Relaxed structures from a DFT study of an O vacancy near the interface of amorphous HfO2 on amorphous InGaZn4O7

They can include metastable forms and reference structures, such as a clean host or a free molecule. Learned potentials proposed many of the starting structures, and made any amorphous part.

A periodic cell (Ga11Hf40In11O156Zn44), relaxed in HSE06:
262
Lattice="11 0 0 0 11 0 0 0 26.5684" pbc="T T T"
O 4.396 8.619 0.124
O 10.953 7.113 0.547
O 2.955 6.483 0.643
In 1.478 2.507 0.855
O 6.784 8.966 0.904
O 9.723 9.494 0.881
Zn 7.351 7.096 1.102
Zn 0.17 10.784 1.05
O 6.171 5.544 1.314
Zn 5.902 1.791 1.422
Zn 2.864 8.374 1.419
O 1.299 4.474 1.459
O 1.867 9.967 1.513
O 5.161 10.975 1.518
In 7.992 10.507 1.562
O 10.873 1.581 2.023
Zn 4.42 6.026 1.958
Zn 3.324 0.063 2.191
Zn 10.173 7.909 2.187
O 7.824 1.425 2.284
O 2.627 1.868 2.485
Zn 5.55 9.148 2.482
O 5.402 3.228 2.59
O 8.896 4.114 2.706
Zn 6.917 4.372 2.707
Ga 9.307 2.353 2.766
O 8.433 7.226 2.789
O 4.242 7.816 2.86
Zn 1.476 5.17 3.208
O 3.458 5.432 3.613
O 7.054 9.944 3.575
Zn 0.988 1.844 3.734
In 3.74 3.216 3.737
O 0.111 6.488 3.68
O 10.26 9.15 3.936
O 3.973 10.575 4.046
In 9.044 5.691 4.15
Zn 5.779 0.206 4.404
O 1.731 3.534 4.434
Zn 8.208 8.634 4.411
O 9.961 1.869 4.501
O 7.085 4.88 4.631
Ga 3.647 7.072 4.568
O 2.188 8.334 4.602
Zn 10.135 10.928 4.724
Ga 0.399 7.929 4.799
O 5.015 2.072 5.041
O 1.264 0.294 5.117
Ga 2.72 10.017 5.197
Zn 6.36 3.366 5.497
O 8.29 7.178 5.69
O 5.05 7.394 5.703
Zn 1.039 4.667 5.919
O 10.039 4.946 5.893
Zn 9.561 3.045 6.101
Zn 6.529 6.149 6.1
O 8.914 10.447 6.138
O 2.348 6.061 6.315
O 6.005 10.845 6.395
O 0.075 7.925 6.601
Ga 1.184 1.316 6.686
O 7.761 2.421 6.744
Zn 4.658 1.303 6.77
Zn 5.347 8.98 6.777
O 0.454 2.96 6.927
O 5.359 4.517 6.894
O 3.262 9.482 6.915
Ga 7.676 0.514 6.955
O 2.854 1.109 7.428
In 9.467 6.543 7.376
Zn 10.172 9.567 7.376
Zn 3.701 5.289 7.497
Zn 1.976 7.628 7.579
O 0.177 0.24 7.782
O 7.627 5.522 8.013
In 6.564 3.663 8.427
O 6.333 8.337 8.373
O 5.235 2.021 8.504
Ga 2.632 10.42 8.509
Zn 0.658 3.883 8.698
O 9.35 8.378 8.73
O 7.694 0.259 8.762
O 10.671 5.551 8.82
O 2.621 4.136 8.91
O 3.499 6.88 8.866
O 1.47 9.01 8.929
Zn 3.319 2.338 9.213
Ga 0.272 0.891 9.526
Zn 4.631 8.338 9.481
Zn 5.734 0.521 9.596
O 4.194 10.234 9.609
In 6.76 6.448 9.651
O 10.758 2.589 9.848
In 7.678 9.341 9.814
O 2.075 0.747 9.862
O 5.348 4.905 10.045
In 10.846 8.79 10.268
Zn 8.234 1.339 10.448
O 7.337 3.102 10.391
O 10.137 10.796 10.382
In 3.298 5.512 10.457
Ga 10.328 5.626 10.627
O 8.437 6.077 10.927
O 6.06 7.985 10.873
O 4.051 2.119 11.06
O 6.885 10.979 11.091
O 0.462 7.021 11.181
Zn 5.557 3.357 11.367
O 8.919 8.859 11.489
In 3.349 10.99 11.547
Zn 8.46 4.208 11.583
Zn 10.706 2.889 11.78
O 1.626 9.842 11.996
O 2.223 4.648 12.074
O 3.707 6.918 12.075
Zn 2.056 7.99 12.169
Zn 9.491 10.63 12.222
O 9.094 1.626 12.263
Zn 2.699 2.698 12.375
Zn 8.323 7.362 12.538
Ga 5.165 7.957 12.585
O 4.725 9.75 12.605
O 0.952 1.943 12.928
Zn 6.388 10.79 12.947
Zn 0.546 5.55 13.063
O 5.136 4.044 13.166
O 6.556 7.05 13.425
O 3.684 0.95 13.468
O 8.2 4.11 13.511
Zn 3.466 5.131 13.619
Zn 1.074 10.885 13.695
O 6.532 1.642 13.762
Ga 8.27 2.279 13.836
O 1.425 7.18 13.804
Zn 6.51 5.104 13.939
O 9.613 6.649 13.852
O 10.211 9.988 13.878
O 7.167 9.61 14.298
O 2.94 3.224 14.374
Zn 10.762 8.15 14.35
O 10.925 4.309 14.569
Zn 4.083 10.277 14.613
Hf 4.792 2.254 14.66
O 4.525 8.208 14.728
Hf 1.117 2.715 14.946
O 2.204 9.741 14.932
O 9.302 1.544 15.165
Hf 9.284 5.278 15.354
O 3.097 5.766 15.446
Hf 2.596 7.731 15.45
Hf 8.751 10.341 15.367
O 0.982 0.872 15.55
Hf 6.517 7.86 15.524
O 7.279 5.904 15.591
O 4.783 0.712 16.007
O 5.083 3.774 16.032
O 8.496 8.347 16.089
O 8.199 3.773 16.209
O 0.657 7.969 16.176
O 7.545 0.474 16.542
O 10.253 10.017 16.619
O 1.799 3.335 16.782
Hf 1.31 10.297 16.855
O 5.403 6.589 17.008
O 5.886 9.119 17.005
Hf 3.371 4.629 17.117
O 9.834 6.043 17.125
Hf 8.729 2.082 17.211
O 2.91 8.786 17.219
Hf 6.589 4.72 17.357
Hf 10.105 8.055 17.468
Hf 5.855 0.087 17.658
O 10.239 3.526 18.04
O 1.936 0.732 18.05
Hf 4.494 7.941 18.188
O 10.148 1.052 18.288
O 7.24 2.867 18.312
O 2.986 6.234 18.308
Hf 0.899 2.327 18.501
O 4.882 4.27 18.487
O 0.318 9.423 18.648
O 7.679 5.798 18.719
O 8.746 8.677 18.91
O 7.498 0.297 19.003
O 4.751 9.891 18.966
O 5.093 1.495 19.205
O 2.321 3.811 19.185
Hf 9.538 5.096 19.181
O 0.32 6.891 19.334
Hf 9.367 10.616 19.56
O 5.647 7.437 19.837
Hf 4.185 3.236 20.078
Hf 1.856 5.692 20.066
Hf 7.202 1.985 20.307
Hf 7.667 7.712 20.305
O 8.648 3.627 20.365
Hf 1.068 8.773 20.365
O 0.628 2.006 20.509
O 2.763 7.576 20.615
O 2.397 10.317 20.554
Hf 4.355 10.977 20.55
O 10.942 4.684 20.712
O 8.98 1.122 20.842
O 8.982 6.405 20.912
O 5.894 3.416 21.098
O 10.877 10.344 21.052
O 3.326 1.672 21.168
O 3.562 4.989 21.176
O 8.357 9.517 21.281
O 6.157 0.52 21.425
Hf 10.008 2.734 21.564
Hf 4.692 7.398 21.669
Hf 1.578 0.717 21.827
O 4.707 9.454 21.895
O 10.95 7.991 22.061
O 6.708 7.998 22.165
O 1.401 5.95 22.301
Hf 10.227 5.894 22.441
O 5.739 5.892 22.635
O 7.849 2.538 22.66
Hf 6.583 10.053 22.726
Hf 9.881 9.865 22.843
O 10.846 1.166 22.936
O 1.743 3.277 22.982
Hf 6.54 4.075 22.957
O 1.633 9.728 22.997
Hf 2.963 4.701 23.132
O 10.3 3.949 23.18
O 8.274 5.499 23.417
O 3.558 7.271 23.352
Hf 1.529 7.716 23.456
O 4.623 3.493 23.627
O 8.282 10.892 23.552
O 2.361 1.002 23.771
O 8.83 8.281 23.79
Hf 7.112 7.082 24.093
O 5.731 0.594 24.223
Hf 0.546 2.475 24.487
O 10.961 6.728 24.47
O 6.047 8.893 24.5
Hf 7.756 1.514 24.644
O 10.788 9.666 24.73
Hf 4.058 1.893 24.848
Zn 9.141 4.146 24.872
O 2.461 5.681 24.858
O 7.183 3.585 24.951
Hf 1.843 10.44 24.984
O 9.543 2.106 25.091
O 5.598 6.125 25.248
O 2.157 8.423 25.267
Hf 3.908 7.168 25.461
O 2.4 2.898 25.605
Hf 9.854 8.098 25.639
O 3.668 0.029 25.742
O 10.988 4.113 25.722
O 8.197 6.996 25.904
O 0.82 0.88 26.044
Hf 5.559 10.187 26.059
O 7.285 0.385 26.304
Zn 5.912 4.405 26.252
O 5.122 2.6 26.364
Hf 1.093 5.64 26.396

A periodic cell (Ga22Hf80In22O313Zn88, charge +2), relaxed in HSE06:
525
Lattice="11 11 0 -11 11 0 0 0 26.5684" pbc="T T T"
O -6.602 8.601 0.097
O 4.396 8.601 0.099
O -0.051 7.106 0.549
O -0.041 18.113 0.536
O 2.949 6.463 0.621
O 2.957 17.464 0.629
In 1.479 2.51 0.838
O -4.22 8.956 0.891
O 6.76 8.96 0.916
O -1.287 9.483 0.891
In 1.48 13.513 0.859
O -1.29 20.495 0.881
Zn 0.147 10.786 1.042
Zn 0.153 21.791 1.038
Zn -3.669 7.082 1.095
Zn -3.681 18.09 1.075
O -4.843 5.527 1.314
O -4.86 16.539 1.305
O 1.288 4.47 1.443
Zn -8.146 8.368 1.374
Zn 2.851 8.366 1.387
O 1.871 9.974 1.418
Zn -5.119 12.767 1.428
Zn 5.869 12.788 1.448
O -9.151 9.953 1.485
O -5.855 10.955 1.509
O 5.148 10.966 1.516
O 1.301 15.475 1.479
In -3.018 10.494 1.563
In 7.972 10.5 1.564
O -0.154 1.583 2.011
Zn 4.39 6.014 1.963
O -0.135 12.571 2.022
Zn 4.395 16.983 1.954
Zn -0.854 7.893 2.185
Zn -7.694 11.047 2.172
Zn 3.306 11.059 2.171
Zn -0.824 18.92 2.17
O -3.198 12.406 2.288
O 7.787 12.418 2.281
Zn -5.456 9.148 2.46
Zn 5.513 9.14 2.486
O -8.398 12.848 2.47
O 2.608 12.862 2.498
O -5.64 14.198 2.594
O 5.352 14.235 2.6
O -2.132 15.083 2.602
Zn -4.115 15.32 2.648
O -2.137 4.089 2.721
Zn -4.114 4.351 2.717
Ga -1.709 13.33 2.743
O -2.572 18.214 2.739
Ga -1.724 2.328 2.776
O -2.595 7.215 2.785
O -6.755 7.808 2.82
O 4.19 7.81 2.851
Zn 1.432 5.153 3.199
Zn 1.465 16.157 3.242
O 3.416 5.414 3.6
O -3.979 9.938 3.578
O 7.031 9.934 3.578
O 3.437 16.442 3.645
Zn 0.949 1.81 3.708
O 0.081 6.488 3.676
Zn 0.969 12.831 3.735
In -7.304 14.197 3.735
O 0.088 17.478 3.664
In 3.716 14.198 3.777
O -0.781 9.155 3.932
O -0.773 20.13 3.944
O -7.066 10.542 4.034
O 3.941 10.58 4.035
In -1.973 16.639 4.027
In -1.994 5.681 4.138
Zn 8.184 8.597 4.348
O 1.683 3.503 4.428
Zn -2.826 8.637 4.413
Zn -5.268 11.153 4.439
Zn 5.75 11.173 4.431
O -1.092 1.818 4.517
O -1.067 12.859 4.494
O 1.714 14.513 4.48
Ga 3.679 18.12 4.508
O -3.952 4.861 4.646
Ga 3.558 7.061 4.562
O 2.141 8.364 4.598
O -3.924 15.81 4.57
O 2.165 19.3 4.597
Zn -0.912 10.924 4.734
Ga 0.36 7.938 4.79
Zn 10.079 10.881 4.805
Ga 0.374 18.91 4.796
O -6.03 13.041 5.042
O -9.774 11.279 5.096
O 1.23 11.304 5.14
O 4.999 13.052 5.067
Ga -8.329 9.999 5.18
Ga 2.696 10.036 5.201
Zn -4.664 14.315 5.452
Zn 6.343 14.343 5.522
O -2.817 18.119 5.595
O -2.761 7.177 5.678
O -6 7.392 5.739
O 4.975 7.393 5.682
O -1.008 15.869 5.767
Zn 0.991 4.664 5.902
O -1.008 4.934 5.872
Zn -4.581 17.119 5.92
Zn 1.011 15.63 5.98
Zn -1.487 3.032 6.096
Zn -4.52 6.132 6.098
O -2.143 10.418 6.14
Zn -1.474 13.992 6.103
O 2.306 6.075 6.241
O 8.929 10.345 6.265
O -5.061 10.817 6.442
O 5.983 10.809 6.417
O 2.243 17.022 6.483
Ga 1.139 1.335 6.636
O 0.039 7.942 6.594
O -0.004 18.878 6.591
Ga 1.147 12.355 6.688
Zn 5.272 8.936 6.838
Zn -6.386 12.299 6.778
Zn 4.659 12.283 6.801
O -3.284 13.383 6.754
O 7.735 13.371 6.773
O -5.665 15.541 6.838
O 0.404 2.965 6.935
Zn -5.782 8.95 6.9
O -7.83 9.484 6.908
O 3.244 9.502 6.919
O 5.317 15.495 6.923
Ga 7.661 11.449 6.981
Ga -3.376 11.47 6.975
O 0.402 13.985 7.024
In -1.609 17.427 7.145
In -1.58 6.564 7.329
Zn 3.682 5.348 7.423
Zn -0.853 9.579 7.385
O 2.823 12.119 7.419
O -8.204 12.151 7.412
Zn 1.954 7.681 7.547
Zn 3.673 16.281 7.546
Zn -0.77 20.453 7.516
O 0.153 0.227 7.738
Zn 1.912 18.569 7.699
O 0.007 11.365 7.755
O -3.413 5.53 7.993
O -3.361 16.466 8.046
O 6.24 8.344 8.444
In 6.543 14.644 8.447
In -4.461 14.661 8.37
O -4.808 8.335 8.501
Ga -8.439 10.46 8.456
Ga 2.63 10.475 8.516
O -5.83 13.073 8.506
O 5.224 12.98 8.553
O -0.367 16.603 8.638
Zn 0.583 3.889 8.715
O -0.346 5.587 8.727
O 3.473 6.904 8.754
O -1.67 8.422 8.766
O 1.396 9.13 8.849
O -3.377 11.215 8.797
O 7.666 11.194 8.793
Zn 0.633 14.981 8.815
O 2.548 4.156 8.938
O 2.589 15.134 8.946
O -1.666 19.092 8.897
O 1.356 20.068 8.931
O 3.453 17.941 9.03
Zn 3.31 13.348 9.225
Zn -7.75 13.351 9.18
Ga 0.178 0.93 9.44
O -6.855 10.367 9.482
Zn -5.285 11.523 9.521
Ga 0.188 12.036 9.454
In -4.335 6.435 9.611
Zn 5.754 11.463 9.629
In -4.32 17.5 9.553
Zn 4.536 8.33 9.705
O 4.144 10.264 9.671
O -0.394 2.591 9.814
Zn -6.465 8.44 9.805
O 1.985 11.833 9.834
In -3.382 9.292 9.859
In 7.719 9.322 9.891
O -9.028 11.77 9.853
O -0.325 13.735 10
O -5.669 15.933 10.043
O 5.309 15.858 10.022
Ga -1.01 17.612 9.992
In -0.137 9.011 10.281
In 3.276 5.58 10.391
O 10.053 10.87 10.386
Zn 8.247 12.375 10.434
O -3.735 14.027 10.358
O 7.358 14.127 10.419
Ga -0.731 5.95 10.458
O -0.92 10.998 10.453
Zn -2.858 12.255 10.509
In 3.234 16.472 10.509
In 0.158 20.099 10.669
O -2.571 6.101 10.868
O 6.27 8.019 10.944
O -2.544 17.026 10.87
O -4.775 7.895 11.007
O 0.468 7.193 11.062
O -4.276 10.946 11.149
O -7.053 13.135 11.087
O 3.998 13.155 11.094
O 0.354 18.044 11.136
O 6.954 10.99 11.155
Zn -5.528 14.366 11.327
Zn 5.558 14.359 11.382
Zn -2.736 15.22 11.45
O 3.755 7.355 11.549
O -2.061 8.888 11.489
In -7.66 11.026 11.49
O -1.965 19.843 11.535
Zn -2.565 4.278 11.639
In 3.308 11.055 11.584
O -0.524 4.576 11.707
Zn -0.297 2.628 11.78
O -6.947 9.052 11.788
Zn -0.286 13.298 11.841
O 1.569 9.906 11.955
O -9.491 9.957 12.047
O 1.949 15.612 11.99
Zn 2.024 8.042 12.091
O 2.414 4.787 12.155
Zn 2.589 2.83 12.255
Zn -1.635 10.588 12.304
Zn 9.294 10.651 12.282
O 9.058 12.621 12.331
O 3.845 17.494 12.297
Zn 2.435 19.188 12.347
O -2.008 12.571 12.357
Zn 2.646 13.773 12.371
Zn -2.697 7.363 12.513
Zn -2.693 18.361 12.526
Ga -5.828 7.78 12.622
Ga 5.181 8.027 12.594
O 4.745 9.826 12.62
Zn 0.559 16.775 12.869
O 1.026 1.87 12.952
Zn 6.385 10.839 13.004
Zn -4.699 10.965 13.044
O 1.031 12.795 13.018
Zn 0.525 5.535 13.088
O -5.801 15.019 13.172
O 5.175 14.964 13.207
O 6.565 7.032 13.4
O -6.64 11.498 13.352
O -2.685 15.161 13.362
O -4.394 7.011 13.514
O 3.693 11.98 13.507
O -2.791 4.118 13.569
O 1.469 7.175 13.72
Zn 1.067 10.847 13.741
Zn 3.469 16.113 13.661
O -1.286 17.638 13.744
O 1.48 18.337 13.719
Zn 3.529 4.92 13.788
Zn -10.03 10.908 13.773
O 6.542 12.637 13.847
O -1.398 6.653 13.865
O -0.778 9.965 13.893
O -4.32 12.759 13.942
Ga 8.265 13.294 13.914
Zn -4.424 16.095 13.895
O -0.836 21.009 13.906
Zn -4.499 5.062 14.023
Ga -2.617 13.391 13.979
O -3.838 9.678 14.25
Zn -0.218 8.123 14.336
O 7.189 9.592 14.305
O -7.973 13.926 14.264
O 2.914 14.282 14.338
Zn -0.249 19.181 14.341
O -0.073 15.269 14.463
O -0.026 4.284 14.644
O 4.526 8.123 14.608
O -6.461 8.313 14.557
Zn 4.079 10.3 14.614
Hf -6.083 13.253 14.732
Hf 4.78 13.276 14.669
O 2.221 9.71 14.914
Zn -6.875 10.278 14.899
Hf 1.157 2.695 14.991
O -8.794 9.824 14.954
Hf 1.117 13.723 14.985
O -1.546 12.54 15.204
O 9.31 12.529 15.212
Hf -1.659 16.271 15.265
Hf -1.701 5.263 15.357
Hf 2.601 7.696 15.403
Hf -2.227 10.332 15.384
Hf 8.751 10.299 15.439
Hf 2.592 18.755 15.438
O 3.059 5.698 15.465
Hf 6.545 7.835 15.502
Hf -4.447 7.864 15.535
O 3.059 16.81 15.485
O -3.679 16.877 15.544
O -10.087 11.891 15.624
O 1.063 11.871 15.61
O -3.7 5.902 15.657
O 4.774 11.712 16.023
O -5.889 14.791 16.018
O 5.06 14.816 16.048
O 0.674 7.88 16.139
O -2.52 8.372 16.096
O -6.226 11.776 16.109
O -2.761 14.708 16.061
O 0.672 18.936 16.129
O -2.479 19.289 16.075
O -2.794 3.757 16.22
O -3.409 11.49 16.547
O -0.687 9.973 16.596
O 7.553 11.462 16.57
O -0.74 20.959 16.701
O 1.904 3.304 16.762
O 1.829 14.339 16.787
Hf -9.69 10.29 16.907
Hf 1.368 10.293 16.877
O 5.421 6.574 16.967
O -5.617 6.652 16.963
O 5.885 9.114 16.957
O -5.15 9.173 16.951
O -1.142 16.985 17.024
O -1.177 6.039 17.134
Hf 3.406 4.657 17.204
O -8.044 8.822 17.164
O 2.95 8.76 17.164
Hf -2.2 13.088 17.214
Hf 8.752 13.077 17.232
Hf 3.368 15.669 17.158
Hf -4.345 15.721 17.329
Hf -4.393 4.711 17.379
Hf -0.841 8.039 17.481
Hf -0.829 18.958 17.511
Hf -5.093 11.112 17.707
Hf 5.846 11.094 17.654
O -0.728 3.521 18.035
O -0.732 14.502 18.024
O -9.045 11.72 18.084
O 1.996 11.715 18.093
Hf 4.532 7.941 18.162
Hf -6.497 7.963 18.189
O -0.821 1.034 18.304
O -0.804 12.016 18.286
O -3.696 13.907 18.276
O 7.245 13.874 18.316
O 2.998 17.287 18.347
O 3.027 6.269 18.352
Hf 0.92 2.329 18.506
Hf 0.933 13.301 18.509
O -6.046 15.287 18.487
O 4.891 15.308 18.506
O 0.386 9.393 18.636
O -3.321 5.814 18.73
O -3.259 16.814 18.661
O 0.48 20.272 18.656
O -2.222 8.682 18.906
O -2.198 19.663 18.91
O -6.215 9.915 18.986
O 4.758 9.886 18.952
O -3.468 11.324 19.015
O 7.494 11.305 19.014
O 2.361 3.845 19.15
Hf -1.443 5.115 19.179
O -5.849 12.524 19.22
O 5.093 12.503 19.196
O 2.325 14.838 19.171
Hf -1.401 16.1 19.163
O 0.186 17.678 19.176
O 0.312 6.865 19.302
Hf -1.616 10.618 19.585
Hf 9.336 10.62 19.574
O -5.353 7.447 19.83
O 5.664 7.433 19.826
Hf 1.841 5.692 20.103
Hf 4.185 14.245 20.084
Hf -6.768 14.27 20.091
Hf 1.82 16.692 20.08
Hf -3.321 7.711 20.293
Hf 7.691 7.71 20.302
Hf -3.755 13.018 20.328
Hf 7.2 13 20.318
O -2.343 3.643 20.353
Hf 1.088 8.784 20.386
O -2.316 14.624 20.368
O 0.639 2.052 20.501
Hf 4.366 10.982 20.544
O 0.655 12.999 20.507
Hf 1.148 19.899 20.464
O 2.413 10.313 20.589
O -8.565 10.41 20.604
Hf -6.595 11.02 20.576
O -0.052 4.692 20.715
O 2.735 7.559 20.683
O -0.044 15.66 20.744
O 2.726 18.585 20.654
O 8.978 12.142 20.84
O -2.008 6.412 20.912
O -1.99 12.131 20.852
O -2.031 17.384 20.924
O -0.125 21.403 21.038
O -0.11 10.342 21.055
O 5.891 14.428 21.098
O -5.068 14.451 21.1
O 3.555 4.965 21.204
O -7.624 12.73 21.168
O 3.343 12.675 21.173
O 3.536 15.973 21.184
O -2.632 9.52 21.279
O 8.369 9.525 21.268
O -4.803 11.54 21.441
O 6.16 11.531 21.423
Hf -1 2.757 21.565
Hf -0.954 13.746 21.572
Hf -6.294 7.4 21.675
Hf 4.71 7.395 21.673
O -6.266 9.463 21.884
O 4.728 9.454 21.876
Hf 1.597 11.726 21.855
Hf -9.395 11.829 21.856
O -0.038 18.983 22.027
O -0.029 7.973 22.055
O -4.276 7.99 22.153
O 6.726 8.006 22.155
O 1.401 5.906 22.318
O 1.393 16.93 22.305
Hf -0.787 5.91 22.467
Hf -0.793 16.891 22.465
O -5.257 5.895 22.626
O 5.764 5.901 22.626
O 7.85 13.555 22.646
Hf -4.381 10.04 22.716
Hf 6.596 10.056 22.718
O -3.155 13.542 22.66
Hf -1.089 20.878 22.847
O -0.155 1.168 22.948
O 1.707 3.167 22.913
Hf -1.084 9.865 22.865
O -0.15 12.155 22.944
O -9.418 9.712 22.966
O 1.595 9.723 23.021
O 1.719 14.224 22.955
Hf -4.453 15.082 22.982
Hf 6.529 15.077 22.965
Hf 2.912 4.614 23.135
Hf 2.929 15.659 23.129
O -0.702 3.957 23.188
O -0.703 14.949 23.203
O 3.568 18.285 23.349
O -2.727 5.496 23.42
O 3.59 7.307 23.361
Hf 1.561 7.695 23.447
O -2.724 16.491 23.442
Hf 1.532 18.693 23.448
O 8.297 10.9 23.537
O -2.699 10.885 23.555
O -6.385 14.482 23.624
O 4.61 14.488 23.625
O -2.146 8.266 23.778
O -8.576 11.955 23.763
O 2.371 11.978 23.794
O -2.146 19.28 23.772
Hf -3.881 7.083 24.095
Hf -3.879 18.093 24.085
O -5.267 11.594 24.229
O 5.736 11.6 24.216
Hf 0.504 2.473 24.506
O -0.031 6.728 24.468
O -4.925 8.896 24.486
O 6.074 8.905 24.49
Hf 0.536 13.459 24.505
O -0.045 17.729 24.459
Hf -3.242 12.503 24.645
Hf 7.744 12.502 24.646
O -0.216 20.688 24.746
O 2.455 5.67 24.823
O -0.23 9.69 24.77
O 2.442 16.683 24.837
Zn -1.878 4.15 24.88
Hf -6.926 12.873 24.855
Hf 4.06 12.884 24.854
O 7.174 14.575 24.949
Zn -1.861 15.135 24.896
Hf -9.155 10.429 24.976
Hf 1.842 10.422 25.021
O -3.819 14.569 24.965
O -1.472 2.107 25.106
O -1.458 13.097 25.104
O -5.395 6.114 25.238
O 5.613 6.115 25.234
O 2.142 8.396 25.271
O 2.157 19.419 25.254
Hf -7.09 7.145 25.445
Hf 3.916 7.143 25.45
O 2.383 2.911 25.557
Hf -1.142 8.096 25.645
O 2.4 13.911 25.597
Hf -1.144 19.105 25.635
O -0.028 4.119 25.718
O 3.677 11.024 25.748
O -0.012 15.103 25.74
O -7.336 11.022 25.76
O -2.803 6.995 25.902
O -2.806 18.017 25.896
O 0.825 0.886 26.033
Hf -5.44 10.177 26.05
Hf 5.56 10.177 26.058
O 0.823 11.892 26.051
Zn -5.102 15.396 26.248
O -3.718 11.378 26.304
O 7.293 11.362 26.291
Zn 5.909 15.392 26.255
Hf 1.091 5.645 26.381
O -5.896 13.599 26.379
O 5.122 13.588 26.372
Hf 1.094 16.631 26.404
